Relaxed structures from a DFT study of Cl on O's site next to N on O's site in Al2O3 (R-3c)

They can include metastable forms, forms that only their symmetry keeps from distorting, and reference structures, such as a clean host or a free molecule. Many lattices were held, and may come from another functional. Learned potentials proposed many of the starting structures, and made any amorphous part.

A supercell with the defect (76 Al, 1 Cl, 1 N and 112 O atoms, charge +2), relaxed in r2SCAN:
190
Lattice="4.7596 10.9917 -4.3321 7.1393 -9.6178 -4.3321 -11.8989 -1.374 -4.3321" pbc="T T T"
Al -0.021 -0.008 -11.07
Al -0.002 -2.744 -10.58
Al 2.415 1.207 -10.557
Al -2.377 1.385 -10.601
O -3.133 -2.751 -9.837
O -3.313 0.036 -9.758
O 6.219 -0.01 -9.763
O -0.893 4.132 -9.767
O -3.139 -5.34 -9.743
O -0.964 -4.136 -9.688
O 1.638 -2.89 -9.722
O -0.738 -1.262 -9.747
O 4.029 -1.283 -9.745
O 1.447 -0.059 -9.73
O 4.045 1.229 -9.735
O -0.728 1.256 -9.745
O 1.647 2.708 -9.678
O -3.093 2.867 -9.749
O -3.093 5.39 -9.748
Al -4.823 -5.5 -8.971
Al 0.127 -5.474 -9.002
Al 2.384 -1.41 -8.884
Al 7.14 -1.375 -8.932
Al -2.381 -1.276 -8.917
Al -0.021 2.734 -8.873
Al 4.807 2.696 -8.874
Al -4.746 2.755 -8.91
Al -2.38 6.88 -8.904
Al -2.573 -3.882 -8.607
Al -4.823 -8.291 -8.486
Al 2.401 -4.125 -8.416
Al -4.778 0.018 -8.431
Al 0.013 -0.007 -8.41
Al 4.754 -0.02 -8.422
Al 9.514 0 -8.429
Al -2.374 4.137 -8.429
Al 2.497 4.09 -8.374
Al -4.762 8.227 -8.421
O -4.141 -4.161 -7.678
O 0.785 4.046 -7.658
O -3.839 -9.616 -7.572
O -6.429 -8.367 -7.594
O -1.659 -8.418 -7.57
O -4.139 -6.811 -7.629
O -6.25 -5.492 -7.612
O 3.284 -5.507 -7.581
O 0.652 -4.288 -7.571
O 5.48 -4.239 -7.604
O 3.099 -2.653 -7.574
O -6.43 -2.615 -7.586
O -1.682 -2.615 -7.601
O 7.858 -2.634 -7.605
O 0.915 -1.393 -7.571
O 5.672 -1.382 -7.598
O 10.445 -1.378 -7.581
O -3.843 -1.35 -7.597
O -6.414 -0.101 -7.574
O -1.649 -0.093 -7.586
O 3.104 -0.127 -7.575
O 7.853 -0.102 -7.609
O -4.028 1.492 -7.584
O 0.726 1.48 -7.556
O 5.497 1.469 -7.581
O 10.242 1.48 -7.585
O 8.062 2.744 -7.586
O -6.224 2.755 -7.555
O -1.439 2.766 -7.582
O -4.021 4.011 -7.59
O 5.515 4.004 -7.555
O -1.635 5.609 -7.592
O 3.132 5.616 -7.567
O -3.832 6.865 -7.58
O 0.942 6.862 -7.618
O -6.411 8.127 -7.57
O -1.639 8.126 -7.591
O -4.024 9.697 -7.571
O 0.657 -6.719 -7.544
O 3.327 2.713 -7.543
O -6.416 5.601 -7.548
Cl -1.939 -5.339 -7.048
Al 9.504 -2.747 -6.824
Al 0.019 5.493 -6.762
Al -2.708 -7.308 -6.717
Al -7.147 -6.881 -6.744
Al 2.404 -6.895 -6.733
Al 4.755 -2.757 -6.75
Al -4.79 -2.697 -6.746
Al -0.011 -2.745 -6.728
Al -7.137 1.37 -6.74
Al -2.373 1.387 -6.741
Al 2.385 1.354 -6.718
Al 7.142 1.379 -6.745
Al -4.74 5.497 -6.748
Al 4.788 5.494 -6.718
Al -2.351 9.596 -6.743
Al 2.382 -9.629 -6.264
Al 4.744 -5.501 -6.278
Al -4.864 -5.445 -6.339
Al -7.157 -1.361 -6.254
Al -2.386 -1.354 -6.26
Al 7.095 -1.342 -6.305
Al -4.737 2.732 -6.28
Al -9.537 2.761 -6.252
Al -2.368 6.86 -6.26
Al 2.376 -1.376 -6.243
Al 0.011 2.731 -6.241
Al 4.763 2.746 -6.233
Al 2.4 6.865 -6.229
Al 7.151 6.874 -6.24
Al 0.131 -5.551 -6.074
N -3.018 -5.533 -5.626
O 6.389 -5.617 -5.454
O 6.199 -2.735 -5.456
O 4.028 -9.737 -5.427
O 1.665 -8.136 -5.422
O 6.397 -8.143 -5.428
O 3.849 -6.882 -5.426
O 1.731 -5.612 -5.371
O -5.497 -3.99 -5.435
O 4.036 -4.009 -5.423
O 1.471 -2.758 -5.412
O -8.064 -2.738 -5.408
O -3.295 -2.73 -5.425
O -10.256 -1.489 -5.408
O -5.497 -1.47 -5.421
O -0.731 -1.491 -5.421
O 4.025 -1.479 -5.415
O -7.877 0.137 -5.407
O -3.117 0.122 -5.423
O 1.651 0.11 -5.408
O 6.399 0.125 -5.423
O -10.452 1.378 -5.412
O -5.702 1.404 -5.399
O -0.923 1.37 -5.417
O 3.835 1.376 -5.396
O -3.101 2.637 -5.429
O 1.654 2.643 -5.41
O 6.41 2.646 -5.405
O -5.43 4.227 -5.429
O -0.709 4.229 -5.439
O 4.038 4.236 -5.402
O -3.292 5.494 -5.418
O 1.469 5.494 -5.423
O 6.227 5.502 -5.397
O -0.715 6.754 -5.437
O 4.043 6.759 -5.398
O 1.656 8.349 -5.421
O 6.415 8.354 -5.403
O 3.838 9.618 -5.41
O -0.863 -6.926 -5.327
O -0.671 -4.005 -5.347
O -7.917 2.701 -5.323
Al 4.741 -8.262 -4.584
Al -9.534 -0.016 -4.584
Al -4.765 0.01 -4.577
Al -0.001 -0.001 -4.576
Al 4.753 0.007 -4.57
Al -2.367 4.116 -4.594
Al 2.385 4.123 -4.571
Al 4.764 8.25 -4.568
Al 2.417 -4.103 -4.542
Al -2.343 -4.039 -4.501
Al 2.404 -6.87 -4.067
Al -4.757 -2.74 -4.104
Al 0.038 -2.738 -4.068
Al 4.747 -2.718 -4.106
Al -7.149 1.377 -4.074
Al -2.379 1.367 -4.101
Al 2.38 1.38 -4.076
Al -0.006 5.496 -4.113
Al 4.769 5.496 -4.083
O -4.03 -1.263 -3.257
O -1.457 -0.003 -3.256
O -4.037 1.262 -3.263
O 0.726 1.266 -3.251
O -1.657 2.858 -3.273
O 3.12 -5.381 -3.234
O 0.944 -4.121 -3.23
O -1.629 -2.847 -3.23
O 3.115 -2.849 -3.243
O 0.738 -1.256 -3.244
O -6.223 0.005 -3.248
O 3.295 0.013 -3.234
O 3.109 2.876 -3.225
O 0.922 4.135 -3.249
O 3.112 5.386 -3.239
Al -2.379 -1.367 -2.406
Al 2.384 -1.367 -2.399
Al -0.008 2.751 -2.441
Al -0.003 -0.006 -1.93
